Relaxed structures: R-3m KDyS2(10-14) on Fd-3m ZnGa2O4(100)

2 cells of KDyS2(10-14) on 2 of ZnGa2O4(100), with [1-210] along [001]; the film is strained by +3.5% and −3.5% in the plane and +0.4% along its normal. The learned potential PET-MAD placed the film on the substrate, for up to three pairs of terminations. DFT then relaxed up to 6 Å on each side of the interface, with the rest of the substrate held and the rest of the film rigid, and the same atoms of each slab alone.

The interface (14 Dy, 36 Ga, 14 K, 72 O, 28 S and 18 Zn atoms), relaxed in r2SCAN+rVV10:
182
Lattice="5.8848 5.8848 0 -5.8848 5.8848 0 0 0 53.76" pbc="T T F"
O 1.332 3.342 7.31
O 1.332 9.227 7.31
O -1.476 5.254 7.698
O 4.409 5.254 7.698
Ga -0.07 4.226 7.782
Ga -0.07 10.111 7.782
Zn 2.412 2.984 8.777
Zn 2.412 8.868 8.777
Ga -1.542 5.882 9.499
Ga 4.343 5.882 9.499
O -0.055 1.241 9.627
O -0.055 7.126 9.627
O 0.041 4.487 9.714
O -3.038 7.221 9.716
O 2.846 7.221 9.716
O 0.041 10.371 9.714
O -3.064 4.586 9.853
O 2.821 4.586 9.853
Ga -4.55 5.909 9.944
Ga 1.335 5.909 9.944
Zn -0.014 2.815 10.78
Zn -0.014 8.7 10.78
O -1.639 5.894 11.659
O 4.246 5.894 11.659
Ga -2.931 4.426 11.812
Ga 2.954 4.426 11.812
O -4.287 5.915 11.822
O 1.597 5.915 11.822
Ga -2.916 7.355 11.811
Ga 2.969 7.355 11.811
O -1.614 2.94 11.895
O 1.618 2.926 11.896
O -1.614 8.825 11.895
O 1.618 8.811 11.896
Zn -0.081 5.884 12.856
Zn 5.804 5.884 12.856
O -2.942 4.279 13.791
O 2.942 4.279 13.791
O -2.942 7.49 13.791
O 2.942 7.49 13.791
Ga -1.471 2.942 13.885
Ga 1.471 2.942 13.885
Ga -1.471 8.827 13.885
Ga 1.471 8.827 13.885
O 0 1.605 13.98
O 0 4.279 13.98
O 0 7.49 13.98
O 0 10.164 13.98
Zn -2.942 5.885 14.926
Zn 2.942 5.885 14.926
O -1.337 2.942 15.871
O 1.337 2.942 15.871
O -1.337 8.827 15.871
O 1.337 8.827 15.871
Ga 0 1.471 15.966
Ga 0 4.414 15.966
Ga 0 7.356 15.966
Ga 0 10.298 15.966
O -4.548 5.885 16.061
O -1.337 5.885 16.061
O 1.337 5.885 16.061
O 4.548 5.885 16.061
Zn -2.942 2.942 17.006
Zn 2.942 2.942 17.006
O 0 1.337 17.952
O 0 4.548 17.952
Ga -4.414 5.885 18.047
Ga -1.471 5.885 18.047
Ga 1.471 5.885 18.047
Ga 4.414 5.885 18.047
O 0 7.222 17.952
O 0 10.433 17.952
O -2.942 4.548 18.142
O 2.942 4.548 18.142
O -2.942 7.222 18.142
O 2.942 7.222 18.142
Zn 0 2.942 19.087
Zn 0 8.827 19.087
O -4.279 5.885 20.032
O -1.605 5.885 20.032
O 1.605 5.885 20.032
O 4.279 5.885 20.032
Ga -2.942 4.414 20.127
Ga 2.942 4.414 20.127
Ga -2.942 7.356 20.127
Ga 2.942 7.356 20.127
O -1.605 2.942 20.222
O 1.605 2.942 20.222
O -1.605 8.827 20.222
O 1.606 8.827 20.222
Zn 0 5.851 21.163
Zn -0.003 11.674 21.151
O -0.031 1.591 22.148
O -2.936 4.276 22.131
O 2.935 4.276 22.122
O -2.913 7.478 22.102
O 2.936 7.516 22.124
Ga 1.462 2.926 22.153
Ga -1.466 2.972 22.203
Ga 1.467 8.833 22.242
Ga -1.488 8.853 22.207
O 0.012 4.266 22.325
O -0.04 7.496 22.259
O 0.001 10.107 22.342
Zn -2.791 5.878 23.261
Zn 3.007 5.904 23.253
Ga -0.018 1.323 24.032
O 1.297 2.749 24.05
Ga -0.106 7.272 24.149
O -1.269 2.882 24.247
O 4.666 5.826 24.227
O 1.32 5.987 24.319
O -1.404 8.77 24.328
O 1.283 8.755 24.269
Ga 0.093 4.351 24.388
O -4.466 5.846 24.353
O -1.229 5.79 24.457
Ga -0.068 10.235 24.452
Zn 2.721 2.895 25.374
Zn 2.997 8.55 25.362
O 1.266 4.176 26.111
Ga -4.04 5.643 26.171
Ga 1.722 5.938 26.219
O 3.158 6.948 26.339
O 0.297 10.454 26.34
O -3.246 7.253 26.543
S -2.67 4.157 27.359
S 0.379 6.88 27.95
Dy 0.462 9.672 28.325
K 0.518 3.59 28.436
Dy -2.338 6.844 28.43
K 3.682 6.817 28.714
S -2.176 9.506 28.806
S -5.06 6.441 28.894
S -2.14 6.513 31.214
S 0.8 9.433 31.176
K 0.971 6.317 31.396
Dy -4.896 6.302 31.52
Dy -1.97 9.285 31.509
K -1.976 3.406 31.581
S 1.143 3.204 31.716
S 4.095 6.158 31.748
S -4.881 6.291 34.252
S -1.938 9.234 34.252
Dy 1.189 3.17 34.452
K -1.752 6.114 34.452
Dy 4.132 6.112 34.452
K 1.19 9.057 34.452
S -1.565 2.994 34.652
S 1.377 5.936 34.652
S 1.199 3.154 37.196
S 4.141 6.097 37.196
Dy -1.558 2.975 37.397
K -4.5 5.92 37.397
Dy 1.384 5.918 37.397
K -1.558 8.862 37.397
S -1.371 5.742 37.596
S 1.572 8.684 37.596
S -1.549 2.96 40.141
S 1.393 5.902 40.141
K 1.58 2.783 40.341
Dy -1.364 5.723 40.341
K 4.522 5.725 40.341
Dy 1.579 8.665 40.341
S -4.119 5.547 40.541
S -1.176 8.489 40.541
S -1.341 5.706 43.106
S 1.602 8.648 43.106
K -1.183 2.606 43.303
Dy -4.082 5.501 43.304
K 1.759 5.548 43.303
Dy -1.139 8.443 43.304
S 1.953 2.412 43.393
S 4.896 5.354 43.393
Dy 1.881 2.483 46.026
Dy 4.824 5.426 46.026
S -4.145 5.568 46.041
S -1.203 8.511 46.041
S -0.776 2.197 46.422
S 2.167 5.14 46.422
K -0.994 5.36 46.418
K 1.948 8.302 46.418

The strained slab of R-3m KDyS2(10-14) alone (14 Dy, 14 K and 28 S atoms), relaxed in r2SCAN+rVV10:
56
Lattice="5.8848 5.8848 0 -5.8848 5.8848 0 0 0 32" pbc="T T F"
S -1.75 2.628 6.993
K 1.42 2.855 6.977
S -4.692 5.57 6.993
K -1.52 5.8 6.978
Dy 4.418 5.853 7.393
S 1.626 6.004 7.371
Dy 1.476 8.796 7.393
S -1.316 8.947 7.371
S 4.352 5.788 10.005
S 1.41 8.731 10.005
K -1.334 3.044 10.113
Dy 1.563 5.94 10.105
K -4.276 5.987 10.109
Dy -1.379 8.883 10.105
S 1.771 3.207 10.298
S -1.172 6.149 10.298
S 1.611 5.985 12.859
S -1.331 8.928 12.859
Dy 1.79 3.228 13.059
Dy -1.152 6.171 13.059
K 4.731 6.171 13.059
K 1.788 9.114 13.059
S -0.976 3.416 13.259
S -3.918 6.358 13.259
S 1.806 3.237 15.803
S -1.136 6.18 15.803
Dy -0.957 3.423 16.003
Dy -3.9 6.365 16.003
K 1.983 6.366 16.004
K -0.959 9.308 16.004
S 5.104 6.553 16.203
S 2.161 9.495 16.203
S -0.942 3.432 18.748
S -3.884 6.375 18.748
K 2.178 3.618 18.948
K -0.765 6.561 18.948
Dy 5.122 6.56 18.948
Dy 2.18 9.502 18.948
S 2.356 6.747 19.148
S -0.587 9.69 19.148
S 5.139 6.583 21.712
S 2.197 9.525 21.712
K -0.588 3.798 21.91
K -3.53 6.741 21.91
Dy 2.402 6.784 21.911
Dy -0.541 9.727 21.911
S 2.549 3.992 22
S -0.394 6.934 22
Dy 2.477 3.92 24.633
S 2.334 6.721 24.648
Dy -0.465 6.862 24.633
S -0.608 9.663 24.648
K -0.4 1.044 25.025
K -3.342 3.987 25.025
S -0.179 4.205 25.029
S -3.122 7.148 25.029

The interface (14 Dy, 36 Ga, 14 K, 72 O, 28 S and 18 Zn atoms), relaxed in r2SCAN+rVV10:
182
Lattice="5.8848 5.8848 0 -5.8848 5.8848 0 0 0 53.76" pbc="T T F"
O 1.43 2.676 7.434
O 1.43 8.561 7.434
O -1.661 3.878 7.453
O -1.661 9.763 7.453
Ga -0.043 3.439 7.797
Ga -0.043 9.323 7.797
Zn -2.963 2.997 8.49
Zn 2.922 2.997 8.49
O 0.058 4.543 9.543
O 0.058 10.428 9.543
O -0.057 1.24 9.592
O -0.057 7.125 9.592
Ga -1.454 5.833 9.74
Ga 4.431 5.833 9.74
O -2.935 7.192 9.716
O 2.95 7.193 9.716
O -2.989 4.616 9.798
O 2.896 4.616 9.798
Ga -4.465 5.943 9.794
Ga 1.42 5.943 9.794
Zn 0.006 2.873 10.72
Zn 0.006 8.758 10.72
O -4.28 5.912 11.728
O -1.612 5.873 11.699
O 1.605 5.912 11.728
O 4.273 5.873 11.699
O -1.606 2.945 11.846
O 1.61 2.937 11.85
Ga -2.958 4.418 11.771
Ga 2.927 4.418 11.771
Ga -2.921 7.365 11.752
Ga 2.963 7.365 11.752
O -1.606 8.83 11.846
O 1.61 8.822 11.85
Zn -0.013 5.886 12.835
Zn 5.872 5.886 12.835
O -2.942 4.279 13.747
O 2.942 4.279 13.747
O -2.942 7.49 13.747
O 2.942 7.49 13.747
Ga -1.471 2.942 13.842
Ga 1.471 2.942 13.842
Ga -1.471 8.827 13.842
Ga 1.471 8.827 13.842
O 0 1.605 13.937
O 0 4.279 13.937
O 0 7.49 13.937
O 0 10.164 13.937
Zn -2.942 5.885 14.883
Zn 2.942 5.885 14.883
O -1.337 2.942 15.828
O 1.337 2.942 15.828
O -1.337 8.827 15.828
O 1.337 8.827 15.828
Ga 0 1.471 15.923
Ga 0 4.414 15.923
Ga 0 7.356 15.923
Ga 0 10.298 15.923
O -4.548 5.885 16.018
O -1.337 5.885 16.018
O 1.337 5.885 16.018
O 4.548 5.885 16.018
Zn -2.942 2.942 16.963
Zn 2.942 2.942 16.963
O 0 1.337 17.909
O 0 4.548 17.909
O 0 7.222 17.909
O 0 10.433 17.909
Ga -4.414 5.885 18.003
Ga -1.471 5.885 18.003
Ga 1.471 5.885 18.003
Ga 4.414 5.885 18.003
O -2.942 4.548 18.099
O 2.942 4.548 18.099
O -2.942 7.222 18.099
O 2.942 7.222 18.099
Zn 0 2.942 19.044
Zn 0 8.827 19.044
O -4.279 5.885 19.989
O -1.605 5.885 19.989
O 1.605 5.885 19.989
O 4.279 5.885 19.989
Ga -2.942 4.414 20.084
Ga 2.942 4.414 20.084
Ga -2.942 7.356 20.084
Ga 2.942 7.356 20.084
O -1.605 2.942 20.179
O 1.605 2.942 20.179
O -1.605 8.827 20.179
O 1.606 8.827 20.179
Zn 0 0.011 21.086
Zn 0 5.957 21.108
Ga -1.484 2.979 22.126
O -2.944 4.312 22.079
O 2.952 4.256 22.079
O -2.948 7.473 22.11
O 2.95 7.498 22.066
O 0.009 1.633 22.198
Ga 1.487 2.941 22.156
O 0.025 4.298 22.163
Ga -1.466 8.781 22.182
Ga 1.464 8.806 22.166
O -0.014 10.156 22.171
O -0.006 7.494 22.307
Zn 2.991 5.879 23.206
Zn -2.861 5.894 23.327
Ga -0.069 1.475 24.12
O -1.316 3.011 24.097
Ga 0.029 4.525 24.054
O 1.325 8.915 24.102
Ga -0.045 10.371 24.07
O 1.241 2.973 24.176
O -1.308 8.885 24.221
O 4.623 5.915 24.251
O -4.628 5.897 24.444
O -1.222 5.874 24.405
O 1.406 5.869 24.388
Ga -0.003 7.402 24.466
Zn -2.917 3.057 25.223
Zn 2.931 3.014 25.389
Ga 1.948 6.152 26.287
O 0.535 7.427 26.294
Ga -4.2 5.883 26.357
O -3.231 7.359 26.413
O -3.537 4.203 26.593
O 2.769 4.531 26.552
S 3.748 7.552 26.933
K -1.448 5.849 27.55
Dy 1.189 8.721 28.082
K 1.328 2.763 28.308
S -5.271 5.665 28.331
Dy 3.898 5.237 28.396
S -1.429 8.61 28.738
S 1.27 5.886 28.761
S 1.444 8.727 30.977
S 4.255 5.731 31.101
K -4.315 5.953 31.325
K -1.353 3.003 31.36
Dy 1.54 5.975 31.411
Dy -1.338 8.845 31.393
S 1.752 3.181 31.573
S -1.202 6.114 31.613
S 1.606 5.976 34.117
S -1.336 8.918 34.117
Dy 1.785 3.219 34.317
Dy -1.157 6.161 34.317
K 4.726 6.162 34.317
K 1.783 9.104 34.317
S -0.981 3.406 34.517
S -3.923 6.348 34.517
S 1.801 3.228 37.061
S -1.142 6.17 37.061
Dy -0.962 3.413 37.261
Dy -3.905 6.356 37.261
K 1.978 6.356 37.262
K -0.964 9.299 37.262
S 5.098 6.543 37.461
S 2.156 9.486 37.461
S -0.947 3.422 40.006
S -3.889 6.365 40.006
K 2.173 3.609 40.206
K -0.77 6.551 40.206
Dy 5.117 6.55 40.206
Dy 2.175 9.493 40.206
S 2.351 6.738 40.406
S -0.592 9.68 40.406
S 5.134 6.573 42.971
S 2.192 9.516 42.971
K -0.593 3.789 43.168
K -3.535 6.731 43.168
Dy 2.397 6.775 43.169
Dy -0.546 9.717 43.169
S 2.544 3.982 43.258
S -0.399 6.925 43.258
Dy 2.472 3.91 45.891
S 2.329 6.711 45.906
Dy -0.47 6.853 45.891
S -0.613 9.653 45.906
K -0.405 1.035 46.283
K -3.347 3.977 46.283
S -0.184 4.196 46.287
S -3.127 7.138 46.287
